Relaxed surfaces of TiPtZn2 (Fm-3m)

Miller indices refer to the conventional cell with roughly a = 6.2 Å. A slab's termination, or an adsorbate's site, needn't be the most stable one. Unless it was free, the lattice is the bulk crystal's, which may come from another functional.

A (100) slab (8 Pt, 8 Ti and 16 Zn atoms, net moment 1.4 μB), relaxed in r2SCAN with the first 12 atoms held:
32
Lattice="4.2749 0 0 0 8.5499 0 0 0 27.2503" pbc="T T F"
Zn 2.137 0 12.056
Zn 0 2.137 12.056
Zn 2.137 4.275 12.056
Zn 0 6.412 12.056
Pt 0 0 13.625
Ti 2.137 2.137 13.625
Pt 0 4.275 13.625
Ti 2.137 6.412 13.625
Zn 2.137 0 15.194
Zn 0 2.137 15.194
Zn 2.137 4.275 15.194
Zn 0 6.412 15.194
Zn 0 0.818 7.706
Pt 0 3.667 7.78
Ti 2.137 2.329 8.188
Zn 2.137 5.041 8.428
Zn 2.137 8.243 8.617
Zn 0 6.406 8.948
Ti 0 3.9 10.162
Ti 0 0.177 10.314
Pt 2.137 2.143 10.594
Pt 2.137 6.471 10.566
Pt 2.137 2.196 16.685
Pt 2.137 6.418 16.656
Ti 0 4.452 16.936
Ti 0 8.174 17.088
Zn 0 2.131 18.302
Zn 2.137 3.968 18.633
Zn 2.137 0.766 18.822
Ti 2.137 6.604 19.062
Zn 0 5.093 19.545
Pt 0 7.941 19.47

A (100) slab (4 Pt, 4 Ti and 8 Zn atoms, net moment 0.4 μB), relaxed in r2SCAN with the first 8 atoms held:
16
Lattice="4.2749 0 0 0 4.2749 0 0 0 25.6815" pbc="T T F"
Zn 2.137 0 10.488
Zn 0 2.137 10.488
Ti 0 0 12.056
Pt 2.137 2.137 12.056
Zn 2.137 0 13.625
Zn 0 2.137 13.625
Pt 0 0 15.194
Ti 2.137 2.137 15.194
Zn 2.137 0 7.336
Zn 0 2.137 7.336
Pt 0 0 8.95
Ti 2.137 2.137 8.909
Zn 2.137 0 16.786
Zn 0 2.137 16.786
Pt 2.137 2.137 18.141
Ti 0 0 18.451

A (211) slab (10 Pt, 10 Ti and 20 Zn atoms), relaxed in r2SCAN with the first 16 atoms held:
40
Lattice="4.2749 0 0 0 10.6056 0 0 0 26.0824" pbc="T T F"
Ti 2.137 0.133 11.144
Zn 2.137 2.785 11.144
Pt 2.137 5.436 11.144
Zn 2.137 8.087 11.144
Zn 0 1.062 12.409
Ti 0 3.713 12.409
Zn 0 6.364 12.409
Pt 0 9.016 12.409
Pt 2.137 1.99 13.674
Zn 2.137 4.641 13.674
Ti 2.137 7.293 13.674
Zn 2.137 9.944 13.674
Ti 0 0.267 14.938
Zn 0 2.918 14.938
Pt 0 5.569 14.938
Zn 0 8.221 14.938
Zn 0 8.224 7.375
Zn 0 2.937 7.54
Zn 2.137 6.993 7.61
Pt 0 5.562 7.73
Ti 0 0.234 7.77
Pt 2.137 9.485 8.437
Zn 2.137 1.61 8.464
Ti 2.137 4.362 8.451
Ti 0 6.858 9.807
Pt 0 1.679 10.014
Zn 0 4.24 9.982
Zn 0 9.58 9.975
Zn 2.137 1.426 16.108
Zn 2.137 6.765 16.101
Pt 2.137 9.327 16.069
Ti 2.137 4.148 16.276
Pt 0 1.52 17.646
Ti 0 6.643 17.631
Zn 0 9.396 17.619
Ti 2.137 0.166 18.313
Pt 2.137 5.444 18.353
Zn 0 4.013 18.473
Zn 2.137 8.068 18.542
Zn 2.137 2.782 18.708

A (110) slab (6 Pt, 6 Ti and 12 Zn atoms), relaxed in r2SCAN with the first 8 atoms held:
24
Lattice="4.2749 0 0 0 6.2752 0 0 0 25.3873" pbc="T T F"
Pt 2.137 0 11.625
Zn 0 1.569 11.625
Ti 2.137 3.138 11.625
Zn 0 4.706 11.625
Ti 0 0 13.762
Zn 2.137 1.569 13.762
Pt 0 3.138 13.762
Zn 2.137 4.706 13.762
Zn 0 1.553 7.036
Zn 0 4.722 7.036
Ti 2.137 3.138 7.455
Pt 2.137 0 7.559
Ti 0 0 9.242
Pt 0 3.138 9.509
Zn 2.137 1.596 9.565
Zn 2.137 4.679 9.565
Zn 0 1.541 15.823
Zn 0 4.734 15.823
Pt 2.137 0 15.879
Ti 2.137 3.138 16.145
Pt 0 3.138 17.829
Ti 0 0 17.932
Zn 2.137 1.584 18.352
Zn 2.137 4.691 18.352
